Relaxed structures: I4/mcm Mo2B(001) on I4/mcm Ta2B(001)

1 cell of Mo2B(001) on 1 of Ta2B(001), with [100] along [010]; the film is strained by +4.2% and +4.2% in the plane and −3.4% along its normal. The learned potential PET-MAD placed the film on the substrate, for up to three pairs of terminations. DFT then relaxed up to 6 Å on each side of the interface, with the rest of the substrate held and the rest of the film rigid, and the same atoms of each slab alone.

The interface (20 B, 20 Mo and 20 Ta atoms), relaxed in r2SCAN+rVV10:
60
Lattice="5.7682 0 0 0 5.7682 0 0 0 35.84" pbc="T T F"
Ta 3.847 0.958 7.02
Ta 0.962 1.921 7.019
Ta 4.809 3.846 7.022
Ta 1.923 4.812 7.019
B 2.885 2.882 8.157
B 0.003 5.767 8.16
Ta 1.903 0.982 9.394
Ta 4.787 1.903 9.394
Ta 0.983 3.865 9.394
Ta 3.867 4.787 9.394
B 2.885 2.883 10.629
B 0.001 5.767 10.628
Ta 3.846 0.962 11.832
Ta 0.962 1.922 11.832
Ta 4.806 3.846 11.832
Ta 1.922 4.806 11.832
B 0 0 12.951
B 2.884 2.884 13.173
Ta 1.895 0.928 14.263
Ta 4.84 1.895 14.263
Ta 0.928 3.873 14.263
Ta 3.874 4.84 14.263
B 2.884 2.884 15.297
B 0 0 15.667
Ta 3.82 1.02 16.697
Ta 1.02 1.948 16.697
Ta 4.749 3.82 16.697
Ta 1.948 4.749 16.697
B 0 0 17.758
B 2.884 2.884 18.116
Mo 1.86 0.949 19.064
Mo 4.82 1.86 19.064
Mo 0.949 3.908 19.064
Mo 3.909 4.82 19.064
B 2.884 2.884 20.041
B 0 0 20.376
Mo 3.828 1.016 21.347
Mo 1.016 1.941 21.347
Mo 4.753 3.827 21.346
Mo 1.941 4.753 21.347
B 0 0 22.341
B 2.885 2.884 22.686
Mo 1.868 0.95 23.655
Mo 4.819 1.867 23.655
Mo 0.95 3.901 23.655
Mo 3.902 4.818 23.655
B 2.885 2.884 24.655
B 0.001 0 24.982
Mo 3.834 0.998 25.947
Mo 0.999 1.935 25.947
Mo 4.769 3.835 25.947
Mo 1.934 4.769 25.947
B 0 0 26.964
B 2.886 2.884 27.057
Mo 1.901 0.99 28.2
Mo 4.776 1.9 28.2
Mo 0.991 3.869 28.2
Mo 3.871 4.776 28.201
B 5.767 0 28.791
B 2.884 2.881 28.847

The strained slab of I4/mcm Mo2B(001) alone (10 B and 20 Mo atoms), relaxed in r2SCAN+rVV10:
30
Lattice="5.7682 0 0 0 5.7682 0 0 0 23.04" pbc="T T F"
Mo 1.794 0.929 6.68
Mo 4.838 1.794 6.68
Mo 0.926 3.976 6.68
Mo 3.973 4.843 6.679
B 2.882 2.887 7.386
B 5.767 0.001 7.905
Mo 3.851 1.043 8.836
Mo 1.04 1.918 8.836
Mo 4.726 3.853 8.835
Mo 1.916 4.729 8.835
B 5.767 0.001 9.874
B 2.884 2.885 10.187
Mo 1.876 0.946 11.165
Mo 4.823 1.878 11.165
Mo 0.944 3.893 11.164
Mo 3.892 4.825 11.164
B 2.884 2.885 12.159
B 0.001 0.001 12.486
Mo 1.933 4.77 13.45
Mo 3.833 1 13.451
Mo 0.998 1.936 13.45
Mo 4.768 3.837 13.45
B 0 0.001 14.467
B 2.885 2.885 14.561
Mo 1.9 0.991 15.703
Mo 4.776 1.901 15.703
Mo 0.99 3.871 15.703
Mo 3.87 4.778 15.704
B 5.766 0.002 16.295
B 2.884 2.883 16.35

The interface (20 B, 20 Mo and 20 Ta atoms), relaxed in r2SCAN+rVV10:
60
Lattice="5.7682 0 0 0 5.7682 0 0 0 35.84" pbc="T T F"
B 2.886 2.882 6.678
Ta 1.904 0.962 7.314
Ta 4.807 1.903 7.311
Ta 0.965 3.869 7.313
Ta 3.872 4.804 7.31
B 2.889 2.885 8.46
B 0.002 5.767 8.568
Ta 3.853 0.982 9.727
Ta 0.986 1.918 9.729
Ta 4.785 3.852 9.729
Ta 1.918 4.785 9.728
B 0.002 5.767 10.915
B 2.885 2.883 11.024
Ta 1.922 0.962 12.169
Ta 4.806 1.922 12.169
Ta 0.962 3.846 12.169
Ta 3.846 4.806 12.169
B 2.884 2.884 13.268
B 0 0 13.525
Ta 3.811 0.993 14.592
Ta 0.994 1.957 14.592
Ta 4.775 3.811 14.592
Ta 1.958 4.775 14.592
B 0 0 15.619
B 2.884 2.884 15.993
Ta 1.865 0.937 17.026
Ta 4.832 1.865 17.026
Ta 0.937 3.903 17.026
Ta 3.904 4.831 17.025
B 2.884 2.884 18.095
B 0 0 18.44
Mo 3.833 1.019 19.391
Mo 1.019 1.935 19.391
Mo 4.75 3.833 19.391
Mo 1.936 4.75 19.391
B 0 0 20.37
B 2.885 2.884 20.691
Mo 1.866 0.946 21.678
Mo 4.822 1.865 21.679
Mo 0.947 3.902 21.678
Mo 3.903 4.821 21.679
B 2.885 2.884 22.66
B 0 0 22.993
Mo 3.824 1.01 23.973
Mo 1.013 1.945 23.97
Mo 4.759 3.826 23.973
Mo 1.942 4.754 23.972
B 0.001 5.767 24.961
B 2.884 2.883 25.296
Mo 1.876 0.96 26.291
Mo 4.808 1.876 26.289
Mo 0.957 3.889 26.291
Mo 3.89 4.81 26.288
B 2.883 2.884 27.341
B 0.001 5.767 27.413
Mo 3.898 0.947 28.485
Mo 0.95 1.864 28.487
Mo 4.815 3.9 28.483
Mo 1.868 4.815 28.485
B 5.767 5.763 29.181

The strained slab of I4/mcm Mo2B(001) alone (10 B and 20 Mo atoms), relaxed in r2SCAN+rVV10:
30
Lattice="5.7682 0 0 0 5.7682 0 0 0 24" pbc="T T F"
B 0 -0.001 6.755
Mo 3.91 0.976 7.492
Mo 0.976 1.857 7.492
Mo 4.792 3.91 7.492
Mo 1.859 4.792 7.492
B 0 0 8.578
B 2.884 2.884 8.631
Mo 1.865 0.98 9.688
Mo 4.788 1.864 9.689
Mo 0.981 3.903 9.688
Mo 3.904 4.787 9.689
B 2.885 2.883 10.701
B 0 0 10.997
Mo 3.824 1.01 11.997
Mo 1.013 1.944 11.994
Mo 4.759 3.826 11.998
Mo 1.942 4.754 11.996
B 0.001 5.767 12.985
B 2.884 2.883 13.32
Mo 1.876 0.959 14.315
Mo 4.808 1.876 14.314
Mo 0.957 3.889 14.315
Mo 3.89 4.81 14.313
B 2.882 2.884 15.366
B 0.001 5.767 15.438
Mo 3.898 0.947 16.509
Mo 0.95 1.864 16.511
Mo 4.815 3.9 16.508
Mo 1.867 4.815 16.509
B 5.767 5.763 17.206

The interface (20 B, 20 Mo and 20 Ta atoms), relaxed in r2SCAN+rVV10:
60
Lattice="5.7682 0 0 0 5.7682 0 0 0 35.84" pbc="T T F"
B 0.002 0.001 7.039
B 2.888 2.881 7.036
Ta 1.908 0.979 7.674
Ta 4.792 1.908 7.673
Ta 0.984 3.866 7.67
Ta 3.866 4.789 7.67
B 2.887 2.885 8.867
B 0.002 5.767 8.868
Ta 3.855 0.969 10.112
Ta 0.97 1.915 10.113
Ta 4.799 3.854 10.112
Ta 1.915 4.799 10.112
B 2.885 2.883 11.363
B 0.002 5.767 11.364
Ta 1.919 0.939 12.534
Ta 4.83 1.918 12.534
Ta 0.94 3.85 12.534
Ta 3.851 4.829 12.534
B 2.885 2.884 13.631
B 0.001 0 13.879
Ta 3.817 0.992 14.957
Ta 0.994 1.952 14.957
Ta 4.777 3.816 14.957
Ta 1.954 4.776 14.957
B 0.001 0 15.992
B 2.886 2.884 16.359
Ta 1.867 0.94 17.39
Ta 4.829 1.865 17.39
Ta 0.942 3.902 17.39
Ta 3.904 4.828 17.389
B 2.885 2.884 18.464
B 0.001 0 18.81
Mo 3.831 1.014 19.758
Mo 1.015 1.939 19.757
Mo 4.755 3.829 19.758
Mo 1.94 4.754 19.757
B 0.001 0 20.735
B 2.885 2.884 21.048
Mo 1.869 0.952 22.046
Mo 4.816 1.867 22.047
Mo 0.954 3.9 22.046
Mo 3.902 4.814 22.047
B 2.886 2.884 23.011
B 0.001 0.001 23.368
Mo 3.825 1.01 24.33
Mo 1.014 1.945 24.327
Mo 4.76 3.827 24.33
Mo 1.942 4.754 24.328
B 0.002 5.768 25.309
B 2.884 2.881 25.66
Mo 1.866 0.963 26.663
Mo 4.801 1.867 26.66
Mo 0.964 3.899 26.658
Mo 3.9 4.803 26.656
B 2.881 2.883 27.673
B 5.762 0.002 28.144
Mo 3.834 1.023 28.803
Mo 1.022 1.928 28.805
Mo 4.74 3.842 28.799
Mo 1.92 4.737 28.802

The strained slab of I4/mcm Mo2B(001) alone (10 B and 20 Mo atoms), relaxed in r2SCAN+rVV10:
30
Lattice="5.7682 0 0 0 5.7682 0 0 0 23.04" pbc="T T F"
B 5.766 0.002 6.665
B 2.882 2.886 6.721
Mo 3.882 0.999 7.334
Mo 0.994 1.887 7.333
Mo 4.769 3.886 7.333
Mo 1.883 4.774 7.333
B 5.766 0.002 8.483
B 2.882 2.886 8.58
Mo 1.861 0.975 9.601
Mo 4.793 1.864 9.601
Mo 0.971 3.907 9.601
Mo 3.903 4.797 9.602
B 2.883 2.886 10.581
B 5.766 0.003 10.893
Mo 3.822 1.012 11.882
Mo 1.011 1.947 11.879
Mo 4.757 3.829 11.882
Mo 1.939 4.756 11.88
B 5.767 0.001 12.861
B 2.881 2.883 13.212
Mo 1.863 0.965 14.215
Mo 4.798 1.869 14.212
Mo 0.961 3.901 14.21
Mo 3.897 4.806 14.208
B 2.878 2.885 15.225
B 5.759 0.004 15.696
Mo 3.831 1.025 16.355
Mo 1.019 1.931 16.356
Mo 4.737 3.844 16.351
Mo 1.917 4.74 16.354
